Relaxed structures: Ag(111) on Al2O3(100) (β-gallia structure)

The metal film is strained to fit the substrate, and the learned potential PET-MAD placed it. DFT then relaxed the substrate's upper half and the film's two nearest planes, with the rest of the film rigid.

The strained film alone (48 Ag atoms), relaxed in r2SCAN+rVV10:
48
Lattice="0 5.6114 0 -14.5241 0 0 0 0 30.941" pbc="T T F"
Ag -13.636 0.67 18.023
Ag -3.981 0.672 18.013
Ag -11.223 2.052 18.009
Ag -6.4 2.053 18
Ag -1.546 2.053 17.967
Ag -13.643 3.477 17.997
Ag -8.814 3.474 18.023
Ag -3.976 3.481 17.987
Ag -11.22 4.859 18.037
Ag -6.404 4.861 18.024
Ag -1.543 4.869 18.002
Ag -8.812 0.668 18.062
Ag -12.031 0.66 20.433
Ag -7.184 0.661 20.439
Ag -2.348 0.662 20.413
Ag -14.456 2.067 20.41
Ag -9.611 2.067 20.435
Ag -4.767 2.068 20.413
Ag -12.034 3.462 20.421
Ag -7.187 3.463 20.423
Ag -2.348 3.464 20.399
Ag -14.453 4.87 20.421
Ag -9.609 4.867 20.444
Ag -4.766 4.869 20.423
Ag -10.415 0.66 22.813
Ag -5.573 0.66 22.813
Ag -0.732 0.66 22.813
Ag -12.835 2.063 22.813
Ag -7.994 2.063 22.813
Ag -3.153 2.063 22.813
Ag -10.415 3.466 22.813
Ag -5.573 3.466 22.813
Ag -0.732 3.466 22.813
Ag -12.835 4.869 22.813
Ag -7.994 4.869 22.813
Ag -3.153 4.869 22.813
Ag -13.642 0.66 25.166
Ag -8.801 0.66 25.166
Ag -3.96 0.66 25.166
Ag -11.222 2.063 25.166
Ag -6.38 2.063 25.166
Ag -1.539 2.063 25.166
Ag -13.642 3.466 25.166
Ag -8.801 3.466 25.166
Ag -3.96 3.466 25.166
Ag -11.222 4.869 25.166
Ag -6.38 4.869 25.166
Ag -1.539 4.869 25.166

The substrate's slab alone (40 Al and 60 O atoms), relaxed in r2SCAN+rVV10:
100
Lattice="0 5.6114 0 -14.5241 0 0 0 0 30.941" pbc="T T F"
O -11.619 0.238 5.529
O -8.714 0.238 5.529
O -5.81 0.238 5.529
O -2.905 0.238 5.529
O 0 0.238 5.529
O -11.619 2.686 5.5
O -8.714 2.686 5.5
O -5.81 2.686 5.5
O -2.905 2.686 5.5
O 0 2.686 5.5
Al -13.072 1.467 5.748
Al -10.167 1.467 5.748
Al -7.262 1.467 5.748
Al -4.357 1.467 5.748
Al -1.452 1.467 5.748
Al -11.62 4.261 6.349
Al -8.715 4.261 6.349
Al -5.81 4.261 6.349
Al -2.905 4.261 6.349
Al 0 4.261 6.349
O -13.072 4.24 7.364
O -10.167 4.24 7.364
O -7.262 4.24 7.364
O -4.357 4.24 7.364
O -1.453 4.24 7.364
O -13.072 1.496 7.562
O -10.167 1.496 7.562
O -7.262 1.496 7.562
O -4.357 1.496 7.562
O -1.453 1.496 7.562
Al -11.62 1.459 8.522
Al -8.715 1.459 8.522
Al -5.81 1.459 8.522
Al -2.905 1.459 8.522
Al 0 1.459 8.522
Al -13.072 4.338 9.262
Al -10.167 4.338 9.262
Al -7.262 4.338 9.262
Al -4.357 4.338 9.262
Al -1.452 4.338 9.262
O -11.619 5.516 9.298
O -8.714 5.516 9.298
O -5.81 5.516 9.298
O -2.905 5.516 9.298
O 0 5.516 9.298
O -11.619 2.982 9.437
O -8.714 2.982 9.437
O -5.81 2.982 9.437
O -2.905 2.982 9.437
O 0 2.982 9.437
O -13.072 4.164 11.191
O -10.167 4.164 11.191
O -7.262 4.164 11.191
O -4.357 4.164 11.191
O -1.453 4.164 11.191
O -13.072 1.654 11.305
O -10.167 1.654 11.305
O -7.263 1.654 11.305
O -4.358 1.654 11.305
O -1.453 1.654 11.305
Al -11.62 2.824 11.384
Al -8.715 2.824 11.384
Al -5.81 2.824 11.384
Al -2.905 2.824 11.384
Al -0.001 2.824 11.384
Al -13.071 0.095 12.082
Al -10.167 0.095 12.082
Al -7.262 0.095 12.082
Al -4.357 0.095 12.082
Al -1.452 0.095 12.082
O -11.619 0.058 13.048
O -8.714 0.058 13.048
O -5.809 0.058 13.048
O -2.905 0.058 13.048
O 0 0.058 13.048
O -11.62 2.916 13.268
O -8.715 2.916 13.268
O -5.81 2.916 13.268
O -2.905 2.916 13.268
O -0.001 2.916 13.268
Al -13.072 2.897 14.28
Al -10.167 2.897 14.28
Al -7.263 2.897 14.28
Al -4.358 2.897 14.28
Al -1.453 2.897 14.28
Al -11.619 0.082 14.864
Al -8.715 0.082 14.864
Al -5.81 0.082 14.864
Al -2.905 0.082 14.864
Al 0 0.082 14.864
O -13.072 1.308 15.093
O -10.167 1.308 15.093
O -7.262 1.308 15.093
O -4.357 1.308 15.093
O -1.453 1.308 15.093
O -13.072 4.475 15.118
O -10.167 4.475 15.118
O -7.262 4.475 15.118
O -4.357 4.475 15.118
O -1.452 4.475 15.118

The strained film alone (48 Ag atoms), relaxed in r2SCAN+rVV10:
48
Lattice="0 5.6114 0 -14.5241 0 0 0 0 30.941" pbc="T T F"
Ag -13.656 0.647 17.29
Ag -8.815 0.647 17.29
Ag -3.974 0.647 17.29
Ag -11.236 2.05 17.29
Ag -6.394 2.05 17.29
Ag -1.553 2.05 17.29
Ag -13.656 3.453 17.29
Ag -8.815 3.453 17.29
Ag -3.974 3.453 17.29
Ag -11.236 4.856 17.29
Ag -6.394 4.856 17.29
Ag -1.553 4.856 17.29
Ag -12.036 0.647 19.706
Ag -7.194 0.647 19.706
Ag -2.353 0.647 19.706
Ag -14.457 2.05 19.706
Ag -9.615 2.05 19.706
Ag -4.774 2.05 19.706
Ag -12.036 3.453 19.706
Ag -7.194 3.453 19.706
Ag -2.353 3.453 19.706
Ag -14.457 4.856 19.706
Ag -9.615 4.856 19.706
Ag -4.774 4.856 19.706
Ag -10.414 0.647 22.093
Ag -5.573 0.647 22.093
Ag -0.731 0.647 22.093
Ag -12.835 2.05 22.093
Ag -7.993 2.05 22.093
Ag -3.152 2.05 22.093
Ag -10.414 3.453 22.093
Ag -5.573 3.453 22.093
Ag -0.731 3.453 22.093
Ag -12.835 4.856 22.093
Ag -7.993 4.856 22.093
Ag -3.152 4.856 22.093
Ag -13.641 0.647 24.446
Ag -8.8 0.647 24.446
Ag -3.959 0.647 24.446
Ag -11.221 2.05 24.446
Ag -6.379 2.05 24.446
Ag -1.538 2.05 24.446
Ag -13.641 3.453 24.446
Ag -8.8 3.453 24.446
Ag -3.959 3.453 24.446
Ag -11.221 4.856 24.446
Ag -6.379 4.856 24.446
Ag -1.538 4.856 24.446
